Relaxed structures: amorphous Ge13Sn13Si11Te63

A learned potential made each cell by melting and quenching, and DFT then relaxed it at 0 K.

A cell of the glass, with its volume free (13 Ge, 11 Si, 13 Sn and 63 Te atoms), relaxed in r2SCAN+rVV10:
100
Lattice="15.0681 0 0 0 15.0681 0 0 0 15.0681" pbc="T T T"
Te 9.912 7.489 0.299
Te 7.13 3.716 0.36
Te 11.013 0.964 0.775
Si 0.472 7.26 0.986
Te 14.399 14.174 1.242
Te 4.202 8.292 1.346
Te 14.726 3.121 1.36
Si 5.046 10.656 1.371
Te 4.326 3.484 1.534
Te 7.745 6.005 1.77
Te 13.97 9.113 1.814
Si 13.213 1.157 1.987
Sn 12.291 12.271 2.096
Ge 11.758 7.768 2.173
Ge 3.795 14.369 2.232
Te 7.253 10.864 2.523
Te 6.247 0.078 2.606
Te 9.433 2.284 2.658
Te 3.235 11.852 2.698
Ge 1.94 3.807 2.939
Te 1.305 6.409 3.212
Te 12.228 5.584 3.554
Te 2.026 0.3 3.876
Te 10.68 9.409 3.964
Te 14.359 11.755 4.141
Te 10.411 13.431 4.196
Si 10.523 0.86 4.415
Te 12.973 1.549 4.503
Te 6.855 3.814 4.503
Te 6.389 7.683 4.47
Ge 5.925 1.407 4.845
Ge 6.196 10.315 4.888
Sn 9.804 6.521 5.066
Ge 13.044 9.722 5.234
Si 3.564 1.497 5.502
Te 2.572 3.827 5.545
Sn 13.932 6.977 5.567
Te 2.363 9.347 5.558
Sn 3.974 11.745 5.777
Sn 12.755 13.708 6.13
Te 8.235 11.095 6.399
Si 9.654 1.259 6.521
Te 9.699 3.816 6.734
Te 7.309 0.357 6.828
Ge 5.764 6.894 6.832
Te 14.406 4.266 7.08
Te 5.815 4.309 7.189
Ge 3.766 8.272 7.415
Te 11.938 10.998 7.352
Te 11.561 7.071 7.498
Te 0.802 12.82 7.708
Te 3.537 0.508 7.827
Ge 11.942 4.469 7.891
Te 11.008 0.09 8.201
Si 7.352 9.956 8.43
Te 14.842 1.671 8.565
Te 7.684 7.446 8.551
Te 4.804 10.451 8.592
Si 14.127 11.284 8.634
Te 2.325 6.653 8.84
Ge 2.385 2.765 8.988
Te 14.997 8.937 9.002
Te 4.515 5.24 9.877
Te 7.628 3.111 10.248
Te 6.866 13.08 10.24
Te 11.714 3.754 10.407
Sn 0.495 14.298 10.364
Sn 5.759 0.832 10.536
Sn 13.23 6.84 10.47
Te 8.5 10.665 10.534
Si 14.066 2.827 10.743
Te 13.416 12.348 10.812
Sn 5.499 7.912 10.857
Te 0.589 4.707 11.243
Te 10.47 8.029 11.2
Te 2.813 12.581 11.325
Te 3.109 1.687 11.373
Ge 8.996 5.585 11.543
Sn 0.772 10.263 11.7
Te 10.541 0.042 12.058
Ge 8.864 2.05 12.335
Te 2.626 7.884 12.479
Te 13.99 1.178 12.609
Sn 8.231 13.691 12.603
Sn 5.504 4.313 12.941
Te 7.04 6.809 13.029
Te 13.948 8.157 13.096
Te 6.721 0.854 13.506
Sn 1.33 2.937 13.571
Te 9.995 4.033 13.628
Ge 11.417 8.915 13.559
Te 11.504 11.598 13.652
Si 3.064 12.482 13.833
Te 5.357 11.434 14.032
Te 8.903 11.784 14.546
Te 3.218 5.224 14.667
Te 14.013 5.684 14.752
Te 1.171 10.993 14.791
Te 3.045 14.835 14.795
Si 2.186 8.557 14.873

A cell of the glass, with its volume free (13 Ge, 11 Si, 13 Sn and 63 Te atoms), relaxed in r2SCAN+rVV10:
100
Lattice="15.0587 0 0 0 15.0587 0 0 0 15.0587" pbc="T T T"
Ge 11.757 7.433 0.154
Te 6.96 1.824 0.544
Te 2.049 10.9 0.532
Sn 8.142 7.767 0.783
Ge 0.877 2.179 1.086
Te 9.48 5.05 1.116
Te 13.432 2.732 1.365
Te 10.178 0.354 1.57
Te 4.883 9.22 1.74
Te 13.101 12.183 1.694
Te 7.292 12.674 1.963
Te 1.19 14.779 2.012
Sn 13.046 14.986 2.213
Sn 2.652 6.295 2.304
Te 10.677 8.798 2.298
Te 2.744 3.378 2.412
Ge 10.562 11.549 2.517
Sn 7.842 3.303 3.164
Te 14.865 6.611 3.213
Si 5.926 10.95 3.251
Te 0.467 11.452 3.721
Te 6.052 5.618 3.797
Te 11.667 5.171 3.895
Te 4.289 12.695 4.171
Sn 14.427 3.939 4.558
Te 5.732 1.631 4.674
Ge 0.19 8.735 5.02
Te 2.916 8.683 5.098
Te 7.103 9.707 5.101
Te 7.523 14.511 5.055
Te 13.512 14.981 5.125
Si 2.568 11.158 5.173
Te 10.393 15.02 5.241
Te 11.903 10.649 5.405
Sn 9.13 11.854 5.432
Te 9.999 3.648 5.556
Ge 13.837 12.389 5.572
Ge 12.567 6.897 5.819
Te 2.039 5.059 6.143
Te 1.982 0.987 6.243
Si 6.332 5.412 6.254
Te 9.999 7.782 6.256
Ge 8.708 5.561 6.831
Te 5.616 3.052 7.269
Te 13.175 4.678 7.342
Si 2.171 11.932 7.347
Si 2.885 3.038 7.432
Te 5.149 7.017 7.766
Ge 2.917 14.182 7.846
Te 14.681 8.485 7.875
Ge 0.292 5.973 8.01
Te 14.816 12.1 8.015
Te 5.503 14.559 8.083
Sn 10.251 14.682 8.051
Sn 6.317 11.509 8.358
Te 9.339 12.073 8.425
Te 3.399 10.264 8.784
Ge 10.449 7.941 9.084
Te 9.678 5.26 9.23
Te 12.735 14.99 9.245
Te 8.471 1.407 9.257
Te 1.826 2.92 9.708
Te 5.323 4.961 9.728
Te 7.903 8.919 9.7
Te 1.477 5.604 10.279
Te 2.237 14.331 10.395
Te 11.961 10.667 10.732
Ge 4.85 14.74 10.654
Te 0.588 9.1 10.764
Te 12.597 6.572 11.004
Te 13.303 3.178 11.128
Sn 7.605 6.195 11.261
Ge 3.378 11.378 11.278
Te 5.959 12.389 11.253
Si 11.972 1.098 11.361
Si 9.616 1.349 11.514
Te 5.627 2.004 11.533
Si 13.304 8.857 11.816
Sn 9.312 10.296 11.905
Te 4.457 8.956 12.36
Te 9.262 3.702 12.483
Te 8.657 14.443 12.753
Ge 12.275 4.773 13.021
Te 9.741 7.734 13.303
Te 12.76 14.839 13.412
Sn 1.704 8.77 13.459
Te 1.115 1.631 13.562
Te 0.567 12.475 13.735
Te 5.933 5.52 14.112
Sn 4.376 2.399 14.215
Te 13.661 9.176 14.284
Te 2.007 6.006 14.394
Si 10.536 14.249 14.436
Te 4.33 14.372 14.405
Sn 4.792 11.033 14.473
Te 7.792 11.378 14.546
Si 7.798 3.969 14.644
Si 1.861 14.474 14.588
Te 14.364 5.355 14.811
Te 10.653 11.699 14.811

A cell of the glass, with its volume free (13 Ge, 11 Si, 13 Sn and 63 Te atoms), relaxed in r2SCAN+rVV10:
100
Lattice="15.0641 0 0 0 15.0641 0 0 0 15.0641" pbc="T T T"
Sn 3.077 8.854 0.319
Te 0.156 7.962 0.494
Te 0.502 0.508 0.594
Te 3.539 5.562 0.606
Si 9.14 14.761 1.03
Sn 0.659 5.076 1.089
Sn 12.908 1.118 1.193
Te 8.776 2.2 1.349
Te 13.133 11.549 1.333
Te 12.179 5.161 1.375
Sn 6.146 4.459 1.478
Si 0.527 11.789 1.506
Te 4.592 1.946 1.87
Te 11.279 8.267 1.993
Te 9.48 10.364 1.951
Te 7.325 13.351 2.043
Si 0.89 13.901 2.435
Te 11.165 14.36 2.536
Ge 9.742 6.219 2.913
Te 3.336 13.846 2.993
Te 12.826 3.136 3.165
Te 1.441 10.1 3.203
Te 7.134 7.504 3.367
Te 5.43 10.856 3.75
Ge 5.929 1.645 4.119
Sn 10.033 1.67 4.12
Ge 1.95 2.179 4.164
Te 2.756 4.847 4.172
Si 3.1 11.694 4.299
Te 14.416 14.424 4.359
Te 7.629 14.698 4.525
Te 7.055 3.931 4.618
Te 14.472 6.971 4.78
Te 13.934 11.64 5.189
Te 10.644 6.881 5.543
Si 8.355 7.9 5.508
Te 3.423 8.064 5.522
Te 4.015 1.475 5.914
Ge 0.913 5.206 6.033
Te 8.81 10.361 6.023
Si 6.335 10.712 6.097
Te 0.192 2.726 6.195
Sn 4.748 4.356 6.398
Te 10.792 14.392 6.443
Te 13.77 8.816 6.732
Te 2.367 12.133 6.666
Si 5.271 8.803 7.021
Ge 12.78 12.899 7.16
Te 11.914 2.243 7.293
Te 5.828 12.893 7.301
Te 7.708 1.251 7.52
Te 6.958 6.953 7.457
Sn 1.624 9.464 7.483
Ge 9.877 5.655 8.133
Te 12.553 4.901 8.175
Ge 2.521 3.311 8.504
Te 1.692 6.016 8.467
Sn 8.676 13.648 8.642
Te 14.543 14.165 8.61
Ge 9.814 1.969 8.862
Te 11.967 11.195 8.952
Te 3.56 0.101 9.214
Te 10.39 8.045 9.316
Te 4.265 9.262 9.287
Ge 5.349 11.674 9.628
Te 4.791 3.903 10.048
Te 0.65 2.419 10.206
Ge 14.868 4.878 10.25
Si 13.941 12.266 10.158
Te 0.753 10.465 10.346
Te 10.684 0.115 10.519
Te 9.177 3.939 10.484
Te 7.577 11.327 10.884
Te 3.469 13.009 10.934
Si 4.692 1.581 10.963
Sn 12.087 3.912 11.002
Te 6.929 0.402 11.072
Te 14.042 8.375 11.175
Si 10.059 7.77 11.772
Te 7.694 7.032 12.179
Te 13.501 13.19 12.396
Ge 9.172 1.231 12.5
Te 3.094 7.979 12.519
Te 11.933 6.317 12.734
Ge 0.673 7.306 13.05
Te 10.285 10.003 13.013
Te 3.344 1.509 13.137
Ge 3.745 4.438 13.066
Sn 6.483 13.064 13.064
Te 0.354 4.715 13.223
Te 6.482 3.838 13.594
Te 12.232 1.952 13.714
Sn 13.854 10.627 13.753
Te 9.386 13.772 13.788
Te 1.718 11.457 14.349
Sn 6.033 1.107 14.43
Sn 10.259 4.05 14.396
Te 6.197 10.58 14.74
Si 8.472 9.573 14.85
Te 8.013 7.049 14.934

A cell of the glass, with its volume free (13 Ge, 11 Si, 13 Sn and 63 Te atoms), relaxed in r2SCAN+rVV10:
100
Lattice="14.9594 0 0 0 14.9594 0 0 0 14.9594" pbc="T T T"
Te 12.694 2.902 0.172
Te 4.429 14.166 0.189
Ge 9.058 0.552 0.269
Ge 11.117 8.676 0.291
Te 9.308 5.303 0.388
Te 14.14 9.794 0.543
Si 13.17 13.846 0.488
Te 0.658 14.445 0.623
Sn 4.039 9.183 0.682
Ge 6.443 12.503 0.875
Te 1.806 3.262 0.984
Te 13.232 5.711 1.122
Te 5.703 7.109 1.981
Te 4.252 3.46 2.294
Te 1.695 7.835 2.313
Te 7.962 14.12 2.511
Ge 10.03 12.233 2.64
Te 4.563 11.395 2.684
Sn 10.828 6.027 2.827
Te 12.134 14.089 2.777
Ge 7.75 3.93 2.876
Sn 0.403 5.216 3.032
Te 14.906 2.288 3.117
Te 0.705 11.819 3.159
Te 12.1 9.799 3.445
Si 3.751 7.08 3.544
Te 8.398 9.518 3.452
Te 3.178 14.943 3.633
Te 10.328 3.112 3.668
Ge 6.01 10.061 4.422
Te 3.325 4.779 4.632
Ge 13.303 12.082 4.568
Te 6.192 2.205 4.717
Te 7.855 5.856 4.82
Si 1.686 13.331 4.852
Te 13.186 6.114 5.331
Sn 5.494 14.332 5.363
Sn 13.156 1.946 5.527
Te 4.447 8.374 5.587
Sn 2.011 1.891 5.682
Ge 12.428 8.663 5.722
Si 9.02 10.419 5.746
Te 10.366 12.552 5.798
Ge 9.242 3.979 5.953
Te 0.055 14.641 6.354
Te 2.907 11.949 6.633
Te 14.39 9.955 6.731
Te 6.8 11.134 6.709
Te 7.692 2.196 7.059
Te 10.152 8.569 7.105
Te 1.989 6.539 7.319
Si 14.638 5.66 7.391
Te 11.109 0.706 7.508
Te 4.18 0.777 7.658
Te 14.724 3.116 7.678
Te 10.823 4.607 7.957
Ge 11.221 11.592 8.215
Ge 7.44 6.285 8.548
Si 3.206 13.587 8.589
Te 5.315 4.538 8.963
Te 12.517 13.923 9.125
Si 10.895 2.479 9.353
Sn 13.313 9.57 9.381
Te 13.574 6.544 9.54
Te 5.805 8.387 9.485
Te 8.778 11.931 9.473
Te 1.343 9.785 9.949
Te 1.214 14.237 9.937
Te 5.011 12.713 10.155
Sn 1.538 6.517 10.443
Te 1.762 3.646 10.514
Ge 4.299 6.422 10.498
Te 8.928 1.493 10.568
Te 12.917 2.86 10.809
Te 8.817 5.942 10.929
Te 10.017 9.941 11.109
Sn 10.268 13.895 11.293
Te 4.673 1.306 11.608
Sn 6.757 3.811 11.637
Sn 4.084 10.342 11.577
Sn 7.694 8.41 11.889
Te 13.608 12.229 12.116
Si 0.426 10.403 12.199
Ge 2.723 14.156 12.165
Te 11.931 7.932 12.735
Te 11.373 3.955 12.929
Te 4.965 5.803 12.964
Sn 2.98 3.285 13.057
Te 0.777 0.909 13.158
Si 14.328 8.602 13.242
Te 1.003 6.735 13.332
Te 7.867 13.834 13.311
Si 5.948 0.498 13.647
Te 6.193 10.328 13.627
Te 2.289 11.32 13.669
Te 11.961 0.318 13.767
Si 12.831 11.741 14.509
Te 6.979 2.513 14.712
Te 8.486 7.9 14.807
Te 10.329 11.318 14.837

A cell of the glass, with its volume free (13 Ge, 11 Si, 13 Sn and 63 Te atoms), relaxed in r2SCAN+rVV10:
100
Lattice="15.0436 0 0 0 15.0436 0 0 0 15.0436" pbc="T T T"
Ge 4.014 7.246 0.344
Te 3.019 2.761 1.031
Te 13.239 3.964 0.991
Si 1.675 14.044 1.023
Te 1.524 7.289 1.219
Te 7.507 10.425 1.302
Sn 7.727 2.069 1.663
Te 10.384 6.858 1.805
Te 8.469 14.323 1.871
Ge 13.828 1.512 2.003
Te 5.945 6.637 2.008
Sn 13.213 12.854 1.995
Te 11.433 0.329 2.247
Te 1.063 11.967 2.256
Si 2.431 0.727 2.408
Sn 1.153 4.403 2.644
Te 10.854 11.267 2.763
Ge 11.574 4.824 2.9
Te 13.353 8.02 3.041
Si 6.348 8.943 2.968
Te 5.808 3.144 3.479
Te 4.079 9.993 3.5
Te 9.789 3 3.686
Ge 2.387 7.977 3.652
Te 4.154 14.616 3.836
Te 0.61 1.49 3.979
Sn 10.566 8.579 4.28
Te 7.489 13.492 4.321
Sn 7.982 5.06 4.814
Te 2.912 5.638 4.764
Te 0.24 9.047 4.81
Ge 12.835 5.525 4.967
Te 7.733 9.201 5.017
Te 13.361 13.807 5.003
Ge 11.273 12.342 5.133
Sn 2.05 13.078 5.442
Ge 5.725 1.361 5.525
Te 12.793 2.867 5.527
Si 9.312 13.379 6.101
Te 10.625 6.318 6.182
Te 3.616 2.925 6.492
Te 5.551 6.774 6.502
Te 11.925 10.22 6.494
Sn 0.133 6.464 6.6
Te 4.085 11.452 6.934
Te 9.932 0.48 7.197
Te 7.605 3.436 7.241
Si 5.321 4.454 7.516
Te 8.007 11.94 7.684
Te 2.328 8.064 7.94
Te 2.497 14.966 7.893
Si 13.323 2.714 7.95
Te 14.762 11.65 8.127
Te 0.434 4.024 8.488
Sn 9.825 9.77 8.463
Te 13.483 0.26 8.605
Te 13.233 7.654 8.622
Si 3.333 12.809 8.856
Ge 6.497 7.008 9.043
Ge 0.23 9.202 9.027
Te 11.318 3.689 9.113
Sn 5.286 1.052 9.402
Te 8.962 6.294 9.716
Sn 9.047 14.414 9.736
Te 4.877 5.01 9.968
Te 5.947 9.285 10.025
Si 1.413 12.096 9.952
Sn 0.761 1.404 10.19
Ge 13.662 5.14 10.424
Te 11.479 11.083 10.507
Te 7.931 2.103 10.747
Te 5.025 13.283 10.741
Sn 3.489 7.831 10.794
Te 11.747 14.979 11.001
Te 1.239 10.006 11.386
Te 3.651 2.018 11.628
Ge 11.39 2.548 11.579
Te 0.695 13.821 11.67
Te 0.576 6.574 11.881
Si 9.397 7.546 11.87
Te 14.009 2.915 12.168
Ge 9.982 9.891 12.191
Ge 3.224 14.536 12.303
Te 11.45 6.139 12.607
Te 7.793 11.244 12.671
Si 8.151 1.526 13.183
Te 13.409 8.031 13.29
Te 9.68 14.532 13.389
Te 1.577 4.585 13.614
Te 4.235 5.327 13.65
Te 7.7 7.111 13.712
Te 4.254 9.495 14.042
Si 6.789 9.455 14.13
Te 12.81 12.073 14.132
Te 6.017 1.394 14.45
Te 11.289 9.802 14.523
Sn 11.553 1.53 14.558
Te 9.292 3.405 14.606
Te 3.584 13.315 14.587
Te 14.786 0.191 14.889

A cell of the glass, with its volume free (13 Ge, 11 Si, 13 Sn and 63 Te atoms), relaxed in r2SCAN+rVV10:
100
Lattice="15.1592 0 0 0 15.1592 0 0 0 15.1592" pbc="T T T"
Te 14.151 9.391 0.152
Te 10.133 7.215 0.473
Sn 6.096 13.028 0.676
Te 0.386 2.791 0.862
Te 7.123 0.523 1.145
Sn 2.492 5.467 1.168
Sn 10.491 13.191 1.278
Ge 14.115 11.659 1.509
Te 3.536 8.323 1.676
Te 6.843 5.259 2.216
Te 8.039 11.631 2.302
Ge 1.912 14.615 2.256
Te 1.331 11.937 2.413
Si 9.172 6.072 2.455
Te 14.966 6.432 2.565
Sn 6.349 8.209 2.642
Te 10.866 4.167 2.748
Te 4.263 13.449 3.041
Te 4.192 2.443 3.097
Si 5.632 0.41 3.196
Te 12.104 11.595 3.15
Te 11.049 0.306 3.29
Te 12.03 7.94 3.657
Sn 8.836 2.146 3.762
Te 0.37 8.65 4.299
Te 9.381 7.719 4.416
Te 14.607 4.501 4.527
Ge 12.171 5.475 4.634
Ge 7.603 12.544 4.783
Te 3.253 5.662 4.905
Te 14.442 14.189 5.185
Te 7.017 15.126 5.316
Te 5.792 10.851 5.459
Si 12.129 15.142 5.55
Ge 3.762 3.053 5.766
Te 9.854 11.76 5.885
Sn 5.975 6.595 6.195
Te 2.741 9.517 6.225
Te 9.609 2.82 6.568
Te 6.473 3.709 6.55
Te 12.392 2.224 6.671
Te 2.844 14.579 6.749
Ge 14.427 8.682 6.829
Sn 10.837 5.582 7.053
Ge 2.574 7.014 7.063
Te 11.872 8.584 7.255
Te 10.64 13.985 7.26
Si 0.43 15.117 7.282
Te 0.198 2.39 7.783
Te 14.958 11.063 7.987
Ge 6.138 9.876 8.057
Te 0.269 6.596 8.187
Te 8.516 6.746 8.257
Te 4.497 6.679 8.733
Te 3.638 10.847 8.658
Te 2.89 3.178 8.89
Ge 3.603 0.603 8.963
Ge 5.579 3.296 9.006
Te 7.532 12.085 9.064
Te 6.214 0.727 9.166
Te 12.413 4.791 9.282
Sn 12.285 10.689 9.343
Te 14.492 13.982 9.266
Sn 1.231 9.374 10.073
Te 9.519 1.442 10.334
Te 9.083 10.098 10.371
Si 8.79 5.551 10.461
Ge 10.447 3.835 10.664
Te 6.559 4.594 11.198
Sn 5.393 11.787 11.252
Te 3.257 14.771 11.324
Te 13.368 8.777 11.362
Te 6.346 9.018 11.48
Te 11.544 13.32 11.531
Sn 0.47 14.457 11.985
Te 9.75 7.162 12.109
Te 0.941 2.617 12.171
Sn 2.797 5.21 12.195
Te 1.222 11.497 12.247
Sn 7.415 1.824 12.303
Ge 9.505 11.841 12.332
Te 3.838 8.158 12.499
Te 7.461 13.343 12.911
Si 11.144 3.702 12.97
Si 14.223 10.448 13.017
Te 12.411 1.502 13.191
Si 12.61 12.068 13.447
Te 13 5.319 13.678
Si 14.218 3.133 13.843
Te 1.066 6.566 14.07
Ge 8.085 6.234 14.17
Te 9.058 3.418 14.335
Te 4.246 3.646 14.278
Si 2.223 2.139 14.356
Te 10.685 10.638 14.353
Te 3.993 11.643 14.359
Si 4.588 9.199 14.707
Te 2.731 14.879 14.725
Te 7.07 9.007 15.035
Te 13.607 13.7 15.092
